Relaxed structures: amorphous SiO2/HfO2 with an oxide layer of 75% Ra and 25% Zr

Each slab has the added oxide between SiO2 below and HfO2 above. Learned potentials melted, quenched and relaxed it. DFT then relaxed only its middle, for up to 12 steps.

A slab (Hf24O106Ra6Si24Zr2), relaxed in r2SCAN:
162
Lattice="10.5 0 0 0 10.5 0 0 0 30" pbc="T T F"
O 7.074 5.351 5.319
O 8.519 3.264 5.39
O 4.987 6.878 5.479
O 9.658 9.838 5.511
O 0.181 1.954 5.659
O 0.359 4.674 5.671
O 2.232 6.563 5.749
O 10.15 7.222 5.682
O 5.812 2.971 5.757
O 3.707 4.437 5.794
O 7.643 7.976 5.76
Si 7.146 3.866 5.988
Si 6.57 6.749 5.97
Si 9.993 3.36 6.082
Si 3.713 6.039 6.142
Si 9.18 8.419 6.186
Si 0.029 0.477 6.31
Si 0.732 6.16 6.25
O 3.584 1.677 6.402
Si 4.358 3.107 6.491
O 1.559 10.446 6.519
Si 2.772 0.63 7.361
O 7.267 3.893 7.612
O 6.54 6.491 7.558
O 9.819 3.483 7.693
O 3.912 6.239 7.746
O 9.779 0.637 7.755
O 9.44 8.628 7.805
O 0.684 6.24 7.881
O 3.672 9.899 7.962
O 4.418 3.445 8.061
O 2.139 1.494 8.589
Si 8.556 4.02 8.567
Si 5.299 6.483 8.57
Si 9.726 9.904 8.831
O 8.817 5.601 8.89
O 5.241 8.045 9.03
Si 3.355 2.697 9.153
Si 3.931 8.944 9.239
Si 10.376 5.939 9.262
O 2.555 8.095 9.328
O 2.706 4.052 9.738
O 0.6 10.079 9.683
O 8.183 3.004 9.753
O 5.037 5.563 9.892
O 8.613 9.92 9.998
O 0.208 4.644 10.157
O 4.335 2.134 10.34
O 0.266 7.179 10.267
O 0.304 2.154 10.623
Si 3.637 5.071 10.627
Si 1.817 7.52 10.634
O 4.16 9.597 10.717
Si 0.716 0.641 10.924
O 2.666 6.239 11.11
Si 7.892 2.724 11.319
O 2.227 0.625 11.422
Si 0.102 3.591 11.377
Si 8.619 10.209 11.626
O 7.857 1.16 11.735
Si 4.862 2.829 11.746
O 6.42 3.23 11.706
O 4.088 4.237 11.933
O 1.953 8.568 11.866
Si 3.034 9.796 11.86
O 9.084 3.566 12.034
O 10.204 0.096 12.108
O 1.107 3.902 12.546
O 8.051 9.115 12.582
O 4.588 1.882 13.013
O 3.599 10.047 13.342
O 2.02 1.606 13.911
Si 3.537 1.08 13.995
Ra 9.327 7.032 14.208
Zr 1.575 3.943 14.544
Ra 6.792 0.068 14.576
Zr 0.217 0.859 14.693
O 8.946 1.667 14.74
O 1.151 5.747 14.948
O 9.812 9.605 15.286
O 4.225 0.98 15.432
O 3.302 3.701 15.403
O 8.359 4.753 15.441
O 0.429 2.84 15.837
O 7.361 7.443 16.074
O 5.443 4.938 16.181
O 4.813 8.977 16.21
O 1.306 0.346 16.345
O 6.694 2.373 16.306
Hf 8.625 3.007 16.358
Hf 4.794 3.024 16.649
Ra 3.046 6.189 16.76
Hf 7.101 5.585 16.873
Hf 3.423 10.178 17.211
O 7.798 9.941 17.332
Hf 9.761 9.991 17.258
Hf 6.325 8.624 17.431
O 3.336 1.764 17.62
O 9.74 1.509 17.709
Hf 1.336 2.164 17.78
O 2.607 8.475 17.881
O 8.21 4.242 17.977
O 1.598 4.157 18.136
O 10.182 8.413 18.362
O 4.849 3.86 18.488
O 6.379 6.897 18.459
O 4.945 9.86 18.591
O 1.706 0.123 18.79
Hf 1.327 8.554 19.468
O 1.657 6.593 19.794
O 1.048 2.404 19.868
O 6.183 1.649 19.98
Hf 1.499 4.572 20.122
Ra 8.685 2.22 20.264
Hf 5.045 3.257 20.336
Ra 8.597 6.507 20.265
Hf 5.147 0.063 20.491
Ra 4.531 6.957 20.49
Hf 1.887 0.785 20.702
O 3.684 1.64 20.711
O 3.226 9.507 20.927
O 0.335 9.688 20.879
O 6.63 4.277 21.009
O 3.332 4.372 20.969
O 10.246 4.466 20.995
O 6.562 9.318 21.027
O 1.555 0.42 22.686
O 5.06 0.417 22.685
O 8.558 0.42 22.689
O 1.555 5.671 22.687
O 5.06 5.668 22.683
O 8.561 5.669 22.683
O 1.559 3.142 22.882
O 5.059 3.14 22.875
O 8.559 3.14 22.884
O 1.558 8.393 22.884
O 5.059 8.389 22.878
O 8.558 8.392 22.879
Hf 3.309 4.256 23.167
Hf 6.809 4.255 23.165
Hf 10.309 4.257 23.171
Hf 3.309 9.505 23.168
Hf 6.809 9.507 23.169
Hf 10.307 9.507 23.171
Hf 1.558 1.669 24.271
Hf 5.058 1.67 24.268
Hf 8.558 1.669 24.275
Hf 1.557 6.92 24.272
Hf 5.059 6.918 24.268
Hf 8.557 6.918 24.269
O 3.308 0.373 24.64
O 6.809 0.374 24.645
O 10.308 0.375 24.646
O 3.31 5.622 24.641
O 6.809 5.624 24.638
O 10.306 5.624 24.645
O 3.309 2.815 24.694
O 6.805 2.817 24.695
O 10.309 2.817 24.698
O 3.309 8.064 24.695
O 6.807 8.066 24.696
O 10.305 8.067 24.696

A slab (Hf24O106Ra6Si24Zr2), relaxed in r2SCAN:
162
Lattice="10.5 0 0 0 10.5 0 0 0 30" pbc="T T F"
O 1.726 0.815 5.37
O 8.563 4.352 5.423
O 8.873 7.211 5.503
O 9.904 9.843 5.491
O 4.494 1.259 5.568
O 7.326 1.817 5.693
O 9.898 2.016 5.728
O 2.766 3.223 5.751
Si 0.227 0.651 6.032
O 5.592 3.574 5.975
O 6.58 5.995 6.032
Si 2.967 1.622 6.062
Si 8.563 2.838 6.109
Si 8.208 5.837 6.079
Si 5.797 2.002 6.236
O 1.761 5.754 6.255
Si 9.53 8.482 6.318
Si 2.728 4.519 6.704
Si 5.654 4.928 6.84
O 0.451 7.987 6.872
O 4.114 5.325 6.966
Si 1.43 6.865 7.406
O 8.553 8.902 7.531
O 0.432 0.506 7.647
O 8.64 5.703 7.65
O 2.876 1.287 7.656
O 8.455 3.114 7.723
O 5.712 1.647 7.807
O 2.737 7.598 8.037
O 2.188 3.916 8.12
O 6.353 4.644 8.286
Si 7.969 4.474 8.497
Si 1.719 0.686 8.631
O 0.811 6.047 8.658
O 6.681 10.021 8.949
Si 8.082 9.222 9.029
Si 6.286 1.083 9.207
Si 1.22 4.597 9.254
O 1.831 9.665 9.288
Si 2.859 8.392 9.429
O 4.256 9.159 9.623
O 10.27 3.976 9.675
O 1.694 1.614 9.943
O 7.576 7.925 9.874
O 9.318 9.841 9.936
O 7.526 1.799 10.006
O 7.955 4.684 10.09
O 5.068 1.047 10.262
O 1.903 4.574 10.671
O 5.369 6.759 10.726
O 2.78 7.298 10.653
Si 9.303 4.425 10.917
Si 4.607 10.129 10.882
Si 6.492 7.848 11.086
Si 2.001 1.108 11.467
Si 9.729 9.998 11.511
Si 7.877 1.922 11.617
Si 3.974 6.564 11.573
O 5.84 9.291 11.567
O 3.248 0.062 11.697
O 9.052 3.097 11.836
O 9.593 5.778 11.786
O 0.652 0.237 11.876
O 3.969 4.903 11.855
O 8.6 0.512 12.144
Si 2.5 4.184 12.122
O 2.284 2.505 12.275
O 7.384 7.28 12.34
O 9.69 8.527 12.272
O 6.591 2.224 12.468
Si 8.981 7.055 12.652
O 4.097 7.23 12.992
O 1.788 4.889 13.339
Ra 5.95 5.355 14.102
O 9.012 6.691 14.206
Zr 5.923 1.926 14.429
O 5.405 0.085 14.629
Ra 0.081 3.464 14.663
Ra 2.26 7.439 14.799
O 4.462 3.061 14.875
O 7.665 3.168 14.891
Ra 8.087 9.869 15.104
O 4.694 6.577 15.966
O 10.287 8.477 15.999
O 0.579 5.614 16.134
Zr 9.527 6.772 16.342
O 9.352 1.476 16.401
O 6.412 1.56 16.553
Hf 7.817 2.813 16.84
Ra 3.871 1.036 16.879
O 8.219 4.932 16.92
O 7.386 8.064 16.88
O 1.435 2.336 17.239
O 3.561 8.935 17.214
Hf 5.289 7.778 17.295
Hf -0.001 1.336 18.003
Ra 2.462 4.727 18.018
O 6.559 3.629 18.512
O 9.113 6.859 18.528
O 6.064 9.591 18.503
O 9.171 2.835 18.645
O 1.234 7.041 18.623
O 3.962 6.884 18.693
O 1.297 10.178 18.722
Hf 7.844 5.265 18.85
O 9.101 10.229 18.807
O 6.449 6.771 18.887
Hf 2.543 8.463 18.909
Hf 7.92 8.601 18.936
O 4.653 1.468 19.886
Hf 5.631 3.176 20.215
O 4.285 4.671 20.157
O 0.136 1.518 20.338
O 9.329 4.901 20.28
Hf 0.136 6.597 20.262
Hf 0.012 9.914 20.326
Hf 5.364 10.093 20.274
Hf 5.065 6.47 20.351
O 4.044 8.682 20.393
O 9.364 8.31 20.527
Hf 9.251 2.911 20.646
O 7.364 1.951 20.787
O 6.734 5.072 20.781
O 1.5 5.26 20.799
O 1.445 8.508 20.781
O 6.827 8.726 20.781
O 0.334 3.336 22.398
O 5.584 3.336 22.404
O 0.332 6.838 22.399
O 5.582 6.839 22.404
O 0.332 10.336 22.399
O 5.581 10.337 22.405
O 2.863 3.337 22.597
O 8.111 3.338 22.601
O 2.861 6.837 22.598
O 8.109 6.84 22.602
O 2.86 10.337 22.598
O 8.109 10.338 22.602
Hf 1.749 1.587 22.882
Hf 6.998 1.588 22.89
Hf 1.75 5.085 22.883
Hf 7 5.088 22.888
Hf 1.748 8.587 22.883
Hf 6.996 8.588 22.891
Hf 4.335 3.336 23.988
Hf 9.587 3.337 23.986
Hf 4.333 6.836 23.988
Hf 9.585 6.838 23.985
Hf 4.332 10.337 23.989
Hf 9.585 10.337 23.986
O 0.38 1.588 24.353
O 3.188 1.588 24.411
O 5.629 1.587 24.361
O 8.44 1.588 24.414
O 0.381 5.085 24.353
O 3.189 5.087 24.412
O 5.63 5.086 24.358
O 8.441 5.09 24.413
O 0.38 8.588 24.356
O 3.187 8.587 24.41
O 5.628 8.587 24.363
O 8.44 8.589 24.415

A slab (Hf24O106Ra6Si24Zr2), relaxed in r2SCAN:
162
Lattice="10.5 0 0 0 10.5 0 0 0 30" pbc="T T F"
O 9.453 1.031 5.435
O 2.692 1.472 5.447
O 0.976 9.902 5.427
O 9.105 8.671 5.634
O 3.424 9.337 5.62
O 3.265 4.152 5.67
O 4.354 6.725 5.693
O 8.498 3.562 5.816
Si 9.963 10.041 5.946
Si 2.359 10.477 6.042
O 0.69 3.065 6.065
O 5.934 4.643 6.105
Si 9.647 2.476 6.23
Si 2.338 2.895 6.197
O 8.193 6.123 6.16
Si 4.397 5.188 6.308
Si 4.208 8.184 6.44
Si 7.524 4.675 6.545
O 5.645 8.907 6.718
Si 8.807 7.499 6.767
O 10.143 7.243 7.63
O 9.979 10.101 7.569
O 2.252 0.192 7.674
O 9.347 2.107 7.793
O 2.799 2.696 7.754
O 3.351 7.867 7.793
O 7.481 0.161 7.92
O 3.961 5.355 7.876
O 7.769 8.031 7.874
Si 6.704 9.219 7.904
O 7.533 4.379 8.131
Si 9.003 0.622 8.35
Si 2.952 1.328 8.619
Si 3.072 6.487 8.629
O 1.5 6.109 8.762
O 4.458 0.77 8.882
Si 10.474 6.442 8.993
O 9.727 5.028 9.201
O 6.013 9.249 9.415
Si 8.325 4.3 9.525
O 9.265 0.442 9.931
O 2.121 1.465 9.983
Si 4.901 10.284 10.057
O 8.549 2.845 10.233
O 3.574 6.767 10.166
O 10.213 7.296 10.344
O 3.619 9.415 10.464
O 7.453 5.136 10.615
Si 8.911 1.506 11.102
Si 2.309 2.48 11.243
O 0.995 3.522 11.156
Si 3.389 8.023 11.244
O 5.333 0.684 11.318
O 3.676 3.225 11.294
O 1.84 8.069 11.735
Si 0.397 7.357 11.832
O 7.682 0.91 11.968
O 6.567 3.198 12.186
Si 7.491 4.568 12.167
O 10.026 1.594 12.25
Si 0.22 4.308 12.345
Si 6.227 1.588 12.361
O 9.103 4.328 12.408
O 0.813 5.816 12.366
Ra 7.326 8.208 12.364
O 4.381 7.858 12.473
O 2.066 1.563 12.64
Ra 4.217 5.128 12.865
O 9.934 7.944 12.921
O 6.855 5.626 13.144
Si 0.659 1.868 13.382
O 0.661 3.496 13.701
O 5.75 1.334 13.844
O 0.348 1.129 14.745
O 6.496 8.684 14.733
Ra 4.192 9.887 14.813
Ra 0.696 6.883 15.153
O 3.532 5.541 15.453
O 1.337 9.341 15.633
O 9.112 9.908 15.704
Ra 7.724 1.923 15.761
Si 0.162 10.395 15.868
O 8.806 7.108 16.114
O 9.24 4.116 16.216
Zr 7.509 8.751 16.352
Zr 4.969 5.488 16.715
O 6.373 4.074 16.86
O 6.352 10.379 16.973
Hf 8.306 5.503 17.093
O 6.301 6.944 17.052
O 0.236 0.691 17.283
Ra 0.901 3.478 17.721
O 9.846 5.787 18.449
O 4.984 1.854 18.727
O 4.796 5.322 18.69
O 2.153 5.63 18.695
O 7.524 8.703 18.734
O 2.255 1.514 18.797
O 7.537 1.907 18.758
O 2.221 8.721 18.84
O 10.209 8.728 18.81
O 4.99 8.809 18.863
Hf 6.093 0.103 19.002
O 7.373 5.308 18.986
Hf 1.032 10.401 19.028
Hf 6.121 3.503 19.122
Hf 0.866 7.095 19.263
Hf 6.092 7.143 19.259
O 9.808 3.507 20.04
O 9.916 0.285 20.22
Hf 3.477 1.851 20.322
Hf 3.344 5.255 20.337
Hf 8.802 8.839 20.306
Hf 8.709 1.882 20.406
Hf 8.866 5.275 20.378
Hf 3.567 8.836 20.384
O 4.631 0.112 20.521
O 4.67 3.612 20.498
O 4.614 7.001 20.604
O 7.393 0.025 20.72
O 9.93 7.012 20.712
O 7.346 3.543 20.832
O 2.191 3.582 20.807
O 7.403 7.145 20.81
O 2.105 10.466 20.842
O 2.105 7.05 20.87
O 3.281 1.812 22.479
O 8.532 1.811 22.48
O 3.281 5.306 22.477
O 8.53 5.308 22.482
O 3.279 8.811 22.474
O 8.528 8.809 22.479
O 0.753 1.815 22.675
O 6.003 1.807 22.668
O 0.751 5.31 22.673
O 6.002 5.304 22.673
O 0.751 8.811 22.675
O 6.001 8.805 22.671
Hf 1.867 0.062 22.961
Hf 7.118 0.057 22.961
Hf 1.87 3.562 22.963
Hf 7.12 3.556 22.962
Hf 1.865 7.06 22.958
Hf 7.116 7.056 22.962
Hf 4.535 1.806 24.062
Hf 9.783 1.811 24.066
Hf 4.532 5.303 24.062
Hf 9.783 5.308 24.066
Hf 4.529 8.805 24.06
Hf 9.78 8.809 24.065
O 3.237 0.057 24.434
O 8.486 0.06 24.437
O 3.24 3.56 24.438
O 8.489 3.559 24.438
O 3.235 7.061 24.43
O 8.485 7.062 24.437
O 0.428 0.061 24.486
O 5.679 0.056 24.484
O 0.432 3.562 24.491
O 5.682 3.552 24.487
O 0.428 7.058 24.487
O 5.676 7.054 24.486

A slab (Hf24O106Ra6Si24Zr2), relaxed in r2SCAN:
162
Lattice="10.5 0 0 0 10.5 0 0 0 30" pbc="T T F"
O 9.097 1.572 5.258
O 8.231 4.339 5.347
O 7.171 6.848 5.348
O 8.261 9.441 5.404
O 0.413 10.182 5.647
Si 9.341 0.075 5.909
O 5.529 4.785 6.019
Si 7.1 5.345 6.029
Si 7.196 8.347 6.036
O 3.192 10.084 5.999
Si 8.939 3.014 6.05
O 5.653 8.899 6.054
O 5.599 0.946 6.233
O 2.897 3.779 6.471
O 10.487 3.394 6.561
Si 4.717 10.113 6.619
Si 1.708 10.411 6.631
O 1.726 1.472 7.07
O 7.702 2.66 7.074
Si 1.526 3.075 7.135
Si 4.393 4.19 7.077
Si 6.295 1.896 7.371
O 9.164 0.213 7.527
O 7.541 5.536 7.588
O 7.702 8.119 7.566
O 5.116 2.912 7.773
O 1.435 9.415 7.888
O 4.487 10.1 8.228
O 4.138 5.215 8.31
Si 7.386 6.855 8.532
O 6.744 0.899 8.562
O 1.603 3.578 8.668
Si 8.28 0.438 8.848
O 5.848 6.997 9.031
O 8.942 1.838 9.354
Si 1.495 9.353 9.503
Si 4.959 5.763 9.565
O 8.413 6.758 9.758
Si 4.346 10.033 9.869
O 0.701 8.036 10.017
O 2.99 9.129 10.041
O 0.877 0.259 10.071
Si 0.999 3.992 10.081
O 8.493 9.901 10.074
O 5.945 4.613 10.175
O 9.878 4.008 10.275
O 1.437 5.486 10.433
O 3.882 0.992 10.549
Si 9.069 2.671 10.681
O 3.999 6.231 10.733
O 5.499 9.456 10.774
O 1.527 2.763 10.984
Si 0.939 6.872 11.114
Si 0.904 1.293 11.314
O 7.684 3.053 11.398
Si 8.494 6.791 11.373
Si 6.728 4.351 11.549
Si 8.548 9.68 11.708
O 9.885 1.747 11.767
O 10.021 6.628 11.852
O 7.856 8.171 11.945
O 7.624 5.603 12.002
Si 3.534 1.203 12.125
Si 3.602 6.628 12.231
O 2.081 7.219 12.213
O 1.943 0.737 12.442
O 10.009 9.617 12.382
O 7.501 0.071 12.543
O 3.61 2.751 12.565
O 5.847 4.007 12.831
O 4.628 7.638 12.906
Zr 5.801 9.349 12.928
O 4.446 0.357 13.131
O 3.574 5.298 13.204
Si 4.342 3.874 13.453
Ra 7.846 2.158 14.277
Hf 0.305 9.849 14.284
O 10.349 1.126 14.921
O 5.956 9.312 14.856
O 4.519 3.443 14.96
O 1.952 9.154 15.058
Ra 3.732 7.201 15.518
O 9.804 8.89 15.638
Ra 3.462 1.004 15.883
O 6.96 3.957 16.093
O 1.103 6.615 16.538
O 1.507 2.758 16.563
O 3.144 4.838 16.669
O 8.388 1.349 16.919
Hf 5.059 4.201 16.919
Hf 0.015 1.57 17.017
Hf 0.828 8.544 17.071
Ra 7.556 9.14 17.056
O 1.244 0.026 17.153
Hf 1.247 4.7 17.163
O 5.373 6.256 17.3
O 9.692 3.713 17.419
O 5.355 2.313 17.546
Hf 7.799 3.142 17.69
O 9.88 8.456 18.364
O 6.641 4.568 18.785
O 1.194 4.867 19.097
O 1.941 8.392 19.103
O 0.076 1.348 19.154
O 5.342 8.296 19.173
O 4.02 4.576 19.282
Hf 5.299 6.052 19.305
O 7.955 2.47 19.711
Ra 5.227 1.949 20.04
O 3.064 0.18 20.074
O 7.945 10.201 20.108
Hf 0.14 8.274 20.227
Hf 3.716 8.75 20.282
Ra 8.912 4.984 20.405
O 8.723 7.612 20.428
Hf 9.138 1.213 20.568
Hf 1.64 1.444 20.621
Hf 2.411 5.03 20.594
O 3.551 6.741 20.599
Zr 6.976 8.502 20.717
O 2.772 3.004 20.831
O 0.666 6.521 21.142
O 6.188 6.582 21.086
O 5.366 9.807 21.237
O 0.269 10.146 21.151
O 0.044 2.76 21.255
O 1.78 1.285 22.799
O 7.032 1.293 22.805
O 1.783 4.789 22.8
O 7.033 4.783 22.805
O 1.782 8.287 22.804
O 7.032 8.287 22.804
O 4.505 1.289 22.994
O 9.753 1.287 22.994
O 4.505 4.787 22.998
O 9.755 4.789 22.996
O 4.506 8.287 22.999
O 9.753 8.288 22.998
Hf 0.369 3.038 23.28
Hf 5.622 3.038 23.291
Hf 0.37 6.539 23.286
Hf 5.619 6.536 23.288
Hf 0.37 10.038 23.284
Hf 5.619 10.039 23.286
Hf 3.033 1.286 24.384
Hf 8.285 1.287 24.389
Hf 3.033 4.785 24.387
Hf 8.285 4.786 24.389
Hf 3.034 8.286 24.388
Hf 8.284 8.287 24.388
O 1.739 3.038 24.754
O 4.18 3.035 24.813
O 6.99 3.04 24.768
O 9.433 3.036 24.809
O 1.739 6.538 24.761
O 4.181 6.536 24.812
O 6.99 6.539 24.761
O 9.431 6.537 24.812
O 1.739 10.041 24.759
O 4.18 10.037 24.81
O 6.989 10.041 24.759
O 9.431 10.038 24.812

A slab (Hf24O106Ra6Si24Zr2), relaxed in r2SCAN:
162
Lattice="10.5 0 0 0 10.5 0 0 0 30" pbc="T T F"
O 8.393 4.509 5.213
O 8.244 7.063 5.203
O 7.973 9.884 5.287
O 0.347 5.81 5.424
O 7.394 2.097 5.555
O 5.726 4.216 5.688
O 3.001 4.612 5.717
Si 9.213 5.822 5.739
O 9.852 1.128 5.891
Si 7.237 3.66 5.991
Si 8.273 8.459 6.044
Si 8.248 0.815 6.063
O 0.649 3.451 6.134
Si 1.443 4.853 6.227
O 4.195 2.248 6.324
Si 4.308 3.884 6.411
O 9.821 8.393 6.481
Si 0.405 1.994 6.771
O 1.873 1.411 7.022
O 1.326 9.439 7.291
Si 3.43 1.327 7.412
O 9.158 5.789 7.366
O 7.431 8.527 7.46
O 3.8 10.243 7.516
O 7.784 0.582 7.617
O 7.485 3.846 7.604
O 1.698 5.361 7.758
Si 0.031 8.687 7.884
O 4.382 4.26 8.015
O 3.086 7.684 8.078
Si 2.68 9.255 8.139
O 10.147 2.132 8.167
Si 8.338 4.94 8.462
Si 7.905 9.722 8.498
Si 1.965 6.646 8.697
O 0.535 7.417 8.754
O 9.495 9.501 8.828
O 3.798 1.893 8.884
Si 4.221 3.409 9.389
O 7.263 5.69 9.448
O 9.304 4.107 9.504
Si 9.871 2.594 9.684
O 2.389 9.68 9.671
O 7.332 9.885 9.994
O 2.275 6.366 10.216
O 2.95 3.846 10.278
O 5.553 3.768 10.251
O 8.869 1.529 10.406
O 0.7 2.536 10.615
Si 6.288 5.197 10.719
O 5.025 6.272 10.931
Si 8.285 0.193 11.087
Si 2.889 9.725 11.193
Si 1.81 3.456 11.345
O 4.012 8.614 11.507
O 3.451 0.662 11.581
Si 1.519 6.292 11.641
O 0.27 7.323 11.736
O 9.422 9.663 11.696
O 1.014 4.784 11.85
O 7.044 5.16 12.112
Si 4.279 7.112 12.115
O 1.6 9.526 12.154
O 7.257 0.524 12.267
Si 0.17 8.831 12.399
O 2.548 2.836 12.643
O 2.773 6.607 12.619
Si 3.479 1.528 12.96
O 5.072 1.968 12.99
Ra 7.571 7.852 13.206
Si 6.341 1.049 13.504
O 5.097 7.167 13.48
O 10.431 8.628 13.946
O 3.102 0.869 14.34
Ra 5.639 4.43 14.344
O 5.934 10.236 14.398
O 7.115 1.959 14.561
Ra 3.165 8.803 14.993
O 0.502 2.385 15.53
O 8.425 7.018 15.547
O 8.748 10.036 15.543
Zr 9.903 8.224 15.992
Hf 6.965 0.417 16.129
O 3.604 5.483 16.154
O 0.952 6.928 16.209
Zr 10.166 0.888 16.29
Ra 9.587 4.576 16.268
O 1.076 9.835 16.496
O 6.93 4.232 16.691
Ra 2.917 2.487 16.76
O 8.383 1.728 16.953
O 5.692 1.613 17.275
Hf 2.363 6.156 17.45
O 6.485 9.462 17.454
Ra 6.141 6.662 17.649
O 9.746 8.737 17.966
Hf 7.026 2.86 18.089
O 0.969 4.697 18.126
O 0.248 1.088 18.267
O 3.526 7.665 18.261
O 2.963 0.401 18.4
Hf 1.252 9.697 18.637
O 3.283 4.939 18.896
O 8.463 6.171 18.872
O 8.837 3.351 19.129
O 1.166 7.702 19.266
O 6.421 4.322 19.412
Hf 6.642 9.934 19.383
O 7.626 1.105 19.47
Hf 9.54 7.617 19.655
Hf 9.558 1.51 19.787
Hf 1.389 4.362 20.028
O 7.835 8.661 20.043
O 2.808 2.786 20.083
Hf 3.605 0.852 20.223
Hf 4.535 4.213 20.195
Hf 3.232 7.644 20.31
O 10.326 10.04 20.259
Hf 8.183 4.866 20.434
O 5.235 2.281 20.509
O 2.442 9.587 20.498
O 5.047 9.717 20.541
O 10.181 5.586 20.649
O 4.957 6.205 20.593
O 0.414 2.592 20.727
O 2.154 6.098 21.064
O 7.552 6.458 21.707
O 9.712 7.84 21.813
O 8.976 3.681 22.006
O 3.986 4.193 22.169
Hf 10.412 9.723 22.243
O 4.004 0.814 22.329
O 6.617 0.812 22.278
O 9.324 0.916 22.306
O 6.515 4.259 22.288
O 4.054 7.663 22.293
O 1.232 4.286 22.512
Hf 0.563 6.282 22.494
Hf 5.494 2.54 22.664
Hf 5.6 6.074 22.695
O 1.304 0.627 22.836
Hf 0.162 2.484 22.771
O 1.326 8.231 23.042
Hf 5.401 9.753 23.007
Hf 8.175 7.495 23.366
O 6.199 8.022 23.496
Hf 8.086 4.187 23.69
O 9.479 5.919 23.702
Hf 7.954 0.873 23.843
Hf 2.78 4.289 23.814
O 8.914 9.394 23.805
Hf 2.879 1.01 23.975
Hf 3.02 7.636 23.951
O 4.127 2.61 24.205
O 6.848 2.626 24.173
O 4.205 5.901 24.213
O 7.049 5.861 24.192
O 9.323 2.543 24.324
O 1.751 6.045 24.256
O 1.649 2.619 24.377
O 3.581 9.591 24.4
O 6.338 10.43 24.582

A slab (Hf24O106Ra6Si24Zr2), relaxed in r2SCAN:
162
Lattice="10.5 0 0 0 10.5 0 0 0 30" pbc="T T F"
O 4.413 2.258 5.335
O 3.94 5.146 5.385
O 2.058 3.404 5.524
O 4.41 7.723 5.639
O 5.436 10.142 5.726
O 2.868 0.084 5.795
O 1.858 6.798 5.794
O 9.622 7.086 5.843
Si 3.628 3.621 5.869
O 0.536 1.276 6.032
O 7.02 7.79 6.001
Si 4.308 0.776 6.083
Si 3.434 6.524 6.121
O 0.703 9.109 6.213
Si 5.616 8.594 6.29
O 10.113 3.799 6.364
Si 0.883 2.815 6.453
O 7.891 5.193 6.473
Si 0.564 7.515 6.471
Si 1.424 10.497 6.532
Si 8.194 6.815 6.594
Si 8.693 3.921 7.138
O 8.135 2.381 7.185
O 3.928 3.719 7.458
O 4.317 1.161 7.675
O 3.536 6.479 7.731
O 5.439 8.671 7.907
O 1.507 2.741 7.969
O 0.491 7.145 8.067
O 1.609 0.13 8.154
O 6.822 0.281 8.203
O 8.406 7.182 8.175
Si 4.563 2.6 8.412
Si 7.302 1.797 8.469
O 6.127 2.892 8.51
O 8.848 4.271 8.698
Si 1.221 1.483 8.956
Si 9.74 7.282 9.113
Si 6.03 9.64 9.057
Si 3.405 6.248 9.374
O 10.199 1.406 9.544
O 6.835 8.479 9.931
O 10.369 8.564 9.938
O 7.803 1.808 9.985
O 4.235 2.608 9.964
O 2.917 4.795 10.035
O 4.894 6.557 10.008
O 2.323 7.27 9.98
O 4.856 10.237 9.992
Si 8.735 4.89 10.171
O 9.776 6.121 10.227
O 1.853 2.173 10.329
O 7.293 5.643 10.409
Si 6.375 7.006 10.529
O 2.266 9.706 10.648
Si 9.224 2.017 10.729
Si 2.978 3.286 10.693
Si 1.339 8.361 10.684
O 9.278 3.651 11.058
Si 3.765 10.005 11.186
O 3.637 0.777 12.121
O 9.105 1.285 12.141
O 6.4 7.328 12.128
O 4.337 8.806 12.115
O 0.999 7.992 12.194
O 3.259 3.282 12.318
Si 5.78 8.699 12.884
O 6.705 10.003 12.939
Si 4.001 1.973 13.117
O 5.568 2.274 13.202
Zr 7.533 1.596 13.431
Ra 4.609 5.537 13.61
O 9.937 6.342 13.587
Si 0.849 7.221 13.622
O 7.936 3.522 13.66
O 2.111 6.293 13.949
O 5.555 8.063 14.34
O 3.47 1.625 14.622
Hf 8.854 4.978 14.563
O 0.592 8.322 14.806
Ra 8.484 8.652 14.822
O 8.272 0.983 15.132
O 7.487 6.029 15.352
Hf 4.542 0.706 16.127
O 9.859 4.243 16.1
O 4.367 6.279 16.139
O 3.549 9.238 16.241
O 6.179 9.939 16.213
Hf 5.104 8.104 16.346
O 5.94 2.052 16.433
Ra 1.86 6.804 16.58
Ra 1.031 0.251 16.907
Hf 7.536 0.84 17.091
Ra 6.037 4.605 17.415
O 9.028 10.064 17.455
O 3.724 0.844 17.898
Zr 9.849 4.028 18.058
O 5.535 7.772 18.327
O 8.274 2.485 18.377
O 0.726 2.531 18.468
O 0.823 5.338 18.474
O 8.403 5.573 18.498
O 6.519 0.183 18.78
O 4.933 2.772 19.23
O 1.304 7.863 19.339
Hf 4.814 0.769 19.57
O 4.591 5.507 19.67
O 1.252 0.133 19.832
Ra 8.638 9.38 20.001
Hf 4.914 7.399 20.116
O 3.957 9.366 20.151
Hf 1.21 2.183 20.324
O 9.635 4.058 20.316
Hf 1.248 5.919 20.259
Hf 8.073 2.545 20.429
Hf 8.239 5.617 20.416
O 2.304 4.128 20.476
O 6.88 4.164 20.625
Hf 2.05 9.058 20.644
Hf 4.332 3.819 20.674
O 6.713 6.993 20.928
O 6.541 1.386 21.031
O 9.846 1.514 20.994
O 3.182 1.681 20.957
O 9.977 6.665 21.002
O 2.938 6.974 21.031
O 1.274 2.919 22.625
O 4.775 2.917 22.623
O 8.276 2.917 22.623
O 1.274 8.17 22.633
O 4.774 8.168 22.628
O 8.279 8.167 22.631
O 1.277 0.392 22.822
O 4.777 0.391 22.82
O 8.281 0.39 22.823
O 1.277 5.644 22.825
O 4.775 5.643 22.824
O 8.278 5.642 22.823
Hf 3.027 1.506 23.108
Hf 6.529 1.505 23.107
Hf 10.028 1.506 23.11
Hf 3.026 6.758 23.116
Hf 6.528 6.756 23.114
Hf 10.027 6.758 23.117
Hf 1.276 4.17 24.211
Hf 4.776 4.168 24.209
Hf 8.277 4.168 24.209
Hf 1.277 9.423 24.215
Hf 4.777 9.421 24.212
Hf 8.279 9.42 24.214
O 3.026 0.069 24.635
O 6.529 0.068 24.634
O 10.029 0.067 24.638
O 3.029 2.876 24.579
O 6.527 2.876 24.577
O 10.024 2.874 24.582
O 3.025 5.316 24.639
O 6.527 5.316 24.637
O 10.027 5.315 24.639
O 3.032 8.127 24.588
O 6.524 8.128 24.582
O 10.025 8.125 24.591
